Relaxed structures: I41/a SrWO4(112) on Pnma Ca2Si(001)

2 cells of SrWO4(112) on 3 of Ca2Si(001), with [1-10] along [100]; the film is strained by +2.4% and −0.7% in the plane and −0.2% along its normal. The learned potential PET-MAD placed the film on the substrate, for up to three pairs of terminations. DFT then relaxed up to 6 Å on each side of the interface, with the rest of the substrate held and the rest of the film rigid, and the same atoms of each slab alone.

The interface (60 Ca, 96 O, 30 Si, 24 Sr and 24 W atoms), relaxed in r2SCAN+rVV10:
234
Lattice="0 7.5898 0 -14.427 0 0 0 0 56" pbc="T T F"
Ca -10.821 3.542 7.375
Ca -6.012 3.542 7.375
Ca -1.203 3.542 7.375
Si -13.227 1.941 8.004
Si -8.418 1.941 8.004
Si -3.609 1.941 8.004
Ca -13.233 6.577 8.02
Ca -8.424 6.577 8.02
Ca -3.615 6.577 8.02
Ca -10.822 1.074 9.493
Ca -6.013 1.074 9.493
Ca -1.204 1.074 9.493
Si -10.828 5.679 9.648
Si -6.019 5.679 9.648
Si -1.21 5.679 9.648
Ca -13.226 3.678 10.398
Ca -8.417 3.678 10.398
Ca -3.608 3.678 10.398
Ca -13.221 7.482 11.667
Ca -8.412 7.482 11.667
Ca -3.603 7.482 11.667
Si -10.82 1.921 12.339
Si -6.011 1.921 12.339
Si -1.202 1.921 12.339
Ca -10.82 4.967 12.599
Ca -6.011 4.967 12.599
Ca -1.202 4.967 12.599
Ca -13.225 2.623 13.952
Ca -8.416 2.623 13.952
Ca -3.607 2.623 13.952
Si -13.225 5.669 14.212
Si -8.416 5.669 14.212
Si -3.607 5.669 14.212
Ca -10.82 0.145 14.882
Ca -6.011 0.145 14.882
Ca -1.202 0.145 14.882
Ca -10.82 3.94 16.168
Ca -6.011 3.94 16.168
Ca -1.202 3.94 16.168
Si -13.225 1.874 16.838
Si -8.416 1.874 16.838
Si -3.607 1.874 16.838
Ca -13.225 6.418 17.098
Ca -8.416 6.418 17.098
Ca -3.607 6.418 17.098
Ca -10.82 1.172 18.451
Ca -6.011 1.172 18.451
Ca -1.202 1.172 18.451
Si -10.82 5.716 18.711
Si -6.011 5.716 18.711
Si -1.202 5.716 18.711
Ca -13.225 3.65 19.381
Ca -8.416 3.65 19.381
Ca -3.607 3.65 19.381
Ca -13.225 7.444 20.667
Ca -8.416 7.444 20.667
Ca -3.607 7.444 20.667
Si -10.82 1.921 21.337
Si -6.011 1.921 21.337
Si -1.202 1.921 21.337
Ca -10.82 4.967 21.597
Ca -6.011 4.967 21.597
Ca -1.202 4.967 21.597
Ca -13.225 2.623 22.95
Ca -8.416 2.623 22.95
Ca -3.607 2.623 22.95
Si -13.225 5.669 23.21
Si -8.416 5.669 23.21
Si -3.607 5.669 23.21
Ca -6.005 0.096 23.844
Ca -1.18 0.139 23.898
Ca -10.865 0.155 23.868
Ca -6.038 3.922 25.122
Ca -10.861 3.846 25.181
Ca -1.2 3.835 25.199
Si -13.19 1.772 25.745
Si -8.511 1.792 25.798
Si -3.602 1.78 25.811
Ca -13.277 6.393 26.199
Ca -8.505 6.357 26.161
Ca -3.545 6.412 26.167
Ca -6.079 0.931 27.329
Ca -10.824 1.029 27.57
Ca -1.17 1.062 27.741
Si -6.055 5.569 27.686
Si -1.221 5.47 27.823
Si -10.875 5.515 27.879
Ca -13.148 3.559 28.131
Ca -3.791 3.689 28.081
Ca -8.379 3.573 28.3
O -13.773 1.518 29.144
O -6.647 1.972 29.242
O -9.947 1.993 29.634
O -2.212 1.929 29.836
O -12.303 3.295 30.433
O -4.336 3.61 30.381
O -9.085 4.484 30.579
Sr -2.884 6.939 30.747
W -10.486 3.307 30.751
Sr -10.086 6.918 30.794
W -13.776 1.344 30.921
W -6.556 1.311 30.902
Sr -6.484 5.078 30.905
Sr -13.856 5.234 30.927
W -2.738 3.174 31.038
O -1.854 4.713 31.141
O -7.69 7.53 31.07
O -0.452 7.545 31.147
O -4.937 0.728 31.391
O -12.223 0.677 31.55
O -0.138 2.74 31.742
O -7.006 2.741 31.852
O -11.478 5.277 32.214
O -10.24 2.703 32.424
O -4.427 5.455 32.386
O -2.921 2.526 32.686
O -7.426 5.498 33.223
O -0.085 5.556 33.287
O -2.444 7.247 33.373
O -9.695 7.252 33.385
O -7.027 0.763 33.828
O -14.227 0.832 33.902
Sr -11.649 1.222 34.027
Sr -8.066 3.127 34.048
W -11.595 5.005 33.998
Sr -4.461 1.179 34.061
Sr -0.827 3.178 34.103
W -4.455 5.032 34.112
W -8.074 6.927 34.068
W -0.829 6.971 34.078
O -12.649 3.594 34.246
O -5.484 3.587 34.305
O -10.016 4.609 34.728
O -2.83 4.648 34.752
O -12.221 6.45 34.829
O -5.097 6.474 34.949
O -9.524 1.586 35.515
O -2.31 1.586 35.515
O -8.091 6.548 35.812
O -0.877 6.548 35.812
O -12.537 1.656 36.431
O -5.323 1.656 36.431
O -7.529 3.488 36.569
O -0.316 3.488 36.569
O -12.138 4.571 37.034
O -4.924 4.571 37.034
W -9.554 1.219 37.266
W -2.341 1.219 37.266
W -13.146 3.116 37.265
W -5.933 3.116 37.265
Sr -9.546 5.013 37.262
Sr -2.333 5.013 37.262
Sr -13.156 6.913 37.269
Sr -5.943 6.913 37.269
O -10.564 7.355 37.498
O -3.351 7.355 37.498
O -7.954 0.852 37.958
O -0.741 0.852 37.958
O -10.163 2.68 38.101
O -2.949 2.68 38.101
O -7.402 5.381 38.72
O -0.188 5.381 38.72
O -13.182 2.753 39.017
O -5.969 2.753 39.017
O -10.415 5.451 39.636
O -3.201 5.451 39.636
O -12.621 7.283 39.774
O -5.407 7.283 39.774
O -10.016 0.776 40.239
O -2.802 0.776 40.239
Sr -7.424 1.218 40.467
Sr -0.211 1.218 40.467
Sr -11.034 3.118 40.474
Sr -3.821 3.118 40.474
W -7.432 5.013 40.471
W -0.219 5.013 40.471
W -11.024 6.911 40.47
W -3.811 6.911 40.47
O -8.442 3.56 40.703
O -1.229 3.56 40.703
O -13.046 4.647 41.163
O -5.832 4.647 41.163
O -8.041 6.474 41.306
O -0.827 6.474 41.306
O -12.493 1.586 41.925
O -5.28 1.586 41.925
O -11.06 6.548 42.222
O -3.847 6.548 42.222
O -8.293 1.656 42.841
O -1.079 1.656 42.841
O -10.551 3.435 42.988
O -3.338 3.435 42.988
O -7.888 4.519 43.487
O -0.674 4.519 43.487
W -12.524 1.222 43.666
W -5.311 1.222 43.666
W -8.94 3.088 43.686
W -1.726 3.088 43.686
Sr -12.506 5.035 43.685
Sr -5.293 5.035 43.685
Sr -8.915 6.88 43.708
Sr -1.702 6.88 43.708
O -13.575 7.394 43.901
O -6.361 7.394 43.901
O -10.929 0.808 44.358
O -3.715 0.808 44.358
O -13.13 2.679 44.496
O -5.917 2.679 44.496
O -10.356 5.27 45.13
O -3.142 5.27 45.13
O -8.961 2.652 45.417
O -1.747 2.652 45.417
O -13.351 5.507 46.061
O -6.138 5.507 46.061
O -8.43 7.404 46.201
O -1.217 7.404 46.201
O -13.009 0.874 46.763
O -5.795 0.874 46.763
Sr -10.533 1.096 46.807
Sr -3.32 1.096 46.807
Sr -13.945 3.248 46.777
Sr -6.731 3.248 46.777
W -10.371 4.907 46.899
W -3.158 4.907 46.899
W -14.031 6.972 46.885
W -6.818 6.972 46.885
O -11.429 3.474 47.233
O -4.215 3.474 47.233
O -8.756 4.495 47.489
O -1.543 4.495 47.489
O -10.923 6.379 47.704
O -3.71 6.379 47.704
O -14.236 6.651 48.558
O -7.022 6.651 48.558

The strained slab of I41/a SrWO4(112) alone (96 O, 24 Sr and 24 W atoms), relaxed in r2SCAN+rVV10:
144
Lattice="0 7.5898 0 -14.427 0 0 0 0 33.6" pbc="T T F"
O -13.603 1.417 7.119
O -6.39 1.415 7.119
O -9.687 1.727 7.972
O -2.473 1.727 7.972
O -11.873 3.577 8.196
O -4.66 3.576 8.196
O -9.19 4.612 8.449
O -1.977 4.612 8.448
W -13.798 1.125 8.798
W -6.584 1.125 8.798
W -10.254 3.187 8.787
W -3.041 3.186 8.787
Sr -13.887 4.853 8.887
Sr -6.673 4.853 8.887
Sr -10.085 7.002 8.861
Sr -2.871 7.001 8.86
O -7.615 7.227 8.936
O -0.401 7.227 8.935
O -12.182 0.686 9.47
O -4.968 0.685 9.47
O -7.261 2.598 9.615
O -0.048 2.598 9.615
O -11.636 5.426 10.247
O -4.423 5.426 10.246
O -10.266 2.819 10.553
O -3.053 2.819 10.553
O -7.471 5.409 11.172
O -0.258 5.409 11.172
O -9.684 7.277 11.309
O -2.47 7.277 11.308
O -14.245 0.695 11.756
O -7.031 0.696 11.756
Sr -11.696 1.2 11.965
Sr -4.483 1.2 11.965
Sr -8.102 3.057 11.987
Sr -0.888 3.057 11.987
W -11.663 4.992 11.98
W -4.45 4.992 11.979
W -8.083 6.869 11.998
W -0.87 6.868 11.998
O -12.719 3.563 12.184
O -5.505 3.563 12.184
O -10.049 4.659 12.681
O -2.835 4.659 12.68
O -12.326 6.417 12.822
O -5.112 6.417 12.822
O -9.557 1.553 13.446
O -2.344 1.553 13.446
O -8.124 6.515 13.743
O -0.911 6.515 13.743
O -12.57 1.623 14.362
O -5.357 1.623 14.362
O -7.563 3.455 14.5
O -0.349 3.455 14.5
O -12.171 4.538 14.965
O -4.958 4.538 14.965
W -9.588 1.186 15.197
W -2.374 1.186 15.197
W -13.18 3.083 15.196
W -5.966 3.083 15.196
Sr -9.58 4.98 15.193
Sr -2.366 4.98 15.193
Sr -13.19 6.88 15.2
Sr -5.976 6.88 15.2
O -10.598 7.322 15.429
O -3.384 7.322 15.429
O -7.988 0.819 15.889
O -0.774 0.819 15.889
O -10.196 2.647 16.032
O -2.982 2.647 16.032
O -7.435 5.348 16.651
O -0.222 5.348 16.651
O -13.216 2.72 16.948
O -6.002 2.72 16.948
O -10.448 5.418 17.567
O -3.235 5.418 17.567
O -12.654 7.25 17.705
O -5.441 7.25 17.705
O -10.049 0.743 18.17
O -2.836 0.743 18.17
Sr -7.458 1.185 18.398
Sr -0.244 1.185 18.398
Sr -11.068 3.085 18.405
Sr -3.854 3.085 18.405
W -7.465 4.981 18.402
W -0.252 4.981 18.402
W -11.058 6.878 18.401
W -3.844 6.878 18.401
O -8.475 3.527 18.634
O -1.262 3.527 18.634
O -13.079 4.614 19.093
O -5.866 4.614 19.093
O -8.074 6.442 19.237
O -0.861 6.442 19.237
O -12.527 1.553 19.856
O -5.313 1.553 19.856
O -11.094 6.515 20.153
O -3.88 6.515 20.153
O -8.326 1.623 20.772
O -1.113 1.623 20.772
O -10.585 3.403 20.919
O -3.371 3.403 20.919
O -7.921 4.486 21.418
O -0.708 4.486 21.418
W -12.557 1.189 21.596
W -5.344 1.189 21.596
W -8.973 3.056 21.616
W -1.76 3.056 21.616
Sr -12.54 5.003 21.616
Sr -5.326 5.003 21.616
Sr -8.949 6.847 21.639
Sr -1.735 6.847 21.639
O -13.608 7.361 21.831
O -6.395 7.361 21.831
O -10.962 0.775 22.288
O -3.749 0.775 22.288
O -13.164 2.646 22.427
O -5.95 2.646 22.427
O -10.389 5.237 23.06
O -3.175 5.237 23.06
O -8.994 2.619 23.347
O -1.78 2.619 23.347
O -13.385 5.474 23.992
O -6.171 5.474 23.992
O -8.463 7.372 24.132
O -1.25 7.372 24.132
O -13.042 0.842 24.694
O -5.829 0.842 24.694
Sr -10.567 1.063 24.738
Sr -3.353 1.063 24.738
Sr -13.978 3.215 24.708
Sr -6.764 3.215 24.708
W -10.405 4.874 24.83
W -3.191 4.874 24.83
W -14.065 6.939 24.816
W -6.851 6.939 24.816
O -11.462 3.441 25.163
O -4.249 3.441 25.163
O -8.79 4.462 25.419
O -1.576 4.462 25.419
O -10.957 6.346 25.635
O -3.743 6.346 25.635
O -14.269 6.619 26.489
O -7.056 6.619 26.489
